Relaxed structures from a DFT study of a free-standing (101) film of 8 cation layers cut from polar orthorhombic (Pca21) ZrO2; polar axis c, with 1 NH3 taken up on each face per 37 Å² cell

They can include metastable forms, forms that only their symmetry keeps from distorting, and reference structures, such as a clean host or a free molecule. Many lattices were held, and may come from another functional. Learned potentials proposed many of the starting structures, and made any amorphous part.

A film (6 H, 2 N, 32 O and 16 Zr atoms), relaxed in r2SCAN+rVV10:
56
Lattice="5.0622 0 0 0 7.3253 0 0 0 32.2" pbc="T T F"
H 0.062 0.043 6.988
O 0.431 0.522 7.729
H 4.511 2.278 8.366
H 3.761 3.725 8.55
N 4.419 3.083 8.987
O 2.279 5.772 9.381
Zr 1.1 0.105 9.551
O 1.909 2.112 9.757
O 4.893 5.731 9.839
Zr 1.068 4.113 9.857
O 4.699 0.679 10.88
Zr 3.473 2.214 11.102
O 2.48 4.157 11.385
Zr 3.6 5.934 11.361
O 2.229 0.13 11.475
O 5.022 3.721 11.612
O 2.617 2.164 13.016
O 4.822 6.264 12.969
Zr 1.276 0.298 13.35
Zr 1.323 3.791 13.251
O 2.356 5.648 13.409
O 0.166 1.984 13.635
O 2.576 0.363 14.92
O 0.149 4.332 14.871
Zr 3.771 5.761 14.925
Zr 3.821 2.011 15.124
O 2.62 3.695 15.113
O 0.024 0.027 15.377
O 2.688 5.759 16.685
O 4.95 2.475 16.751
Zr 1.38 3.872 16.805
Zr 1.382 0.067 16.99
O 2.503 1.825 16.972
O 0.251 5.517 17.403
O 2.542 3.831 18.469
O 0.291 0.676 18.623
Zr 3.767 1.991 18.674
Zr 3.787 5.439 18.791
O 2.715 7.253 18.769
O 4.911 3.61 19.351
O 2.642 1.893 20.4
Zr 1.415 0.059 20.473
O 2.345 5.359 20.531
O 4.766 6.177 20.479
Zr 1.308 3.525 20.899
O 0.271 1.646 21.336
Zr 3.732 5.446 22.165
O 0.29 4.341 22.344
O 2.449 7.301 22.261
O 2.844 3.54 22.412
Zr 3.692 1.623 22.554
O 4.676 6.986 23.277
H 0.562 6.955 23.456
N 3.95 2.031 24.542
H 3.723 2.901 25.004
H 4.331 1.377 25.212

A film (6 H, 2 N, 32 O and 16 Zr atoms), relaxed in r2SCAN+rVV10:
56
Lattice="5.0622 0 0 0 7.3253 0 0 0 32" pbc="T T F"
H 5.037 0.558 6.98
N 4.694 0.578 7.933
H 3.928 7.232 8.008
H 4.362 1.531 8.159
O 1.992 5.841 9.028
O 4.488 2.982 9.322
Zr 1.058 0.096 9.772
O 1.944 2.041 9.783
Zr 0.974 4.128 9.833
O 4.778 5.758 9.964
Zr 3.565 2.343 11.045
O 4.66 0.634 11.178
O 2.415 4.252 11.337
O 2.159 7.24 11.544
O 4.985 3.831 11.735
Zr 3.729 5.894 11.654
O 2.649 2.232 13.009
O 5.023 6.114 13.178
Zr 1.355 3.831 13.311
Zr 1.345 0.329 13.432
O 2.531 5.589 13.573
O 0.223 1.982 13.668
O 2.677 0.437 14.961
O 0.081 4.148 14.97
Zr 3.893 5.75 15.141
Zr 3.91 2.105 15.162
O 2.588 3.672 15.281
O 0.126 0.045 15.381
O 0.078 2.257 16.821
O 2.643 5.879 16.795
Zr 1.392 0.185 16.992
Zr 1.383 3.866 16.976
O 2.635 1.816 17.116
O 0.138 5.508 17.227
O 2.81 3.926 18.433
O 0.222 0.4 18.664
Zr 3.883 2.001 18.754
Zr 3.894 5.615 18.818
O 2.76 0.035 18.944
O 0.16 3.613 19.071
O 2.57 2.154 20.419
Zr 1.446 0.098 20.544
O 2.386 5.398 20.536
O 4.947 5.939 20.646
Zr 1.217 3.706 20.831
O 0.096 1.585 21.056
O 2.729 0.14 22.176
O 4.875 3.822 22.226
Zr 3.644 5.458 22.303
Zr 3.666 2.061 22.415
O 2.44 3.725 22.6
N 4.665 6.166 23.937
O 4.223 1.758 24.276
H 0.313 5.613 24.406
H 4.6 7.078 24.381
H 4.505 2.288 25.02

A film (6 H, 2 N, 32 O and 16 Zr atoms), relaxed in r2SCAN+rVV10:
56
Lattice="5.0622 0 0 0 7.3253 0 0 0 32.1" pbc="T T F"
H 0.362 0.553 7.013
O 0.695 0.911 7.835
H 3.313 5.781 8.568
H 4.706 2.395 8.657
O 4.638 3.112 9.311
N 2.586 5.836 9.276
Zr 1.303 0.24 9.637
O 0.132 5.814 9.756
Zr 1.342 4.16 9.914
O 2.129 2.176 10.055
O 4.615 0.681 10.736
Zr 3.832 5.989 11.234
Zr 3.81 2.398 11.344
O 0.045 4.055 11.617
O 2.569 4.302 11.582
O 2.109 7.156 11.604
O 2.57 2.13 13.037
O 4.597 6.513 13.083
O 0.037 1.961 13.219
Zr 1.319 0.294 13.433
Zr 1.305 3.831 13.353
O 2.026 5.647 13.946
O 4.536 4.134 14.403
Zr 3.848 2.156 14.915
Zr 3.858 5.952 15.022
O 2.581 0.478 15.151
O 0.048 0.335 15.311
O 2.014 3.241 15.271
O 4.56 2.727 16.744
O 2.584 5.626 16.709
O 0.053 5.476 16.836
Zr 1.324 0.017 16.985
Zr 1.328 3.801 17.122
O 2.032 1.824 17.591
O 4.565 0.314 18.07
Zr 3.845 5.644 18.528
Zr 3.868 2.146 18.662
O 2.589 3.981 18.818
O 2.041 6.759 18.935
O 0.056 3.845 18.985
O 2.586 1.822 20.346
O 4.604 6.153 20.367
O 0.036 1.697 20.475
Zr 1.311 3.515 20.777
Zr 1.291 7.322 20.772
O 2.053 5.333 21.254
O 4.665 3.831 22.038
Zr 3.765 1.811 22.098
Zr 3.842 5.776 22.219
O 2.586 0.152 22.33
O 5.034 0.043 22.625
O 2.146 2.885 22.584
H 2.253 4.203 23.738
N 2.622 5.091 24.153
H 1.871 5.775 24.212
H 2.966 4.905 25.087
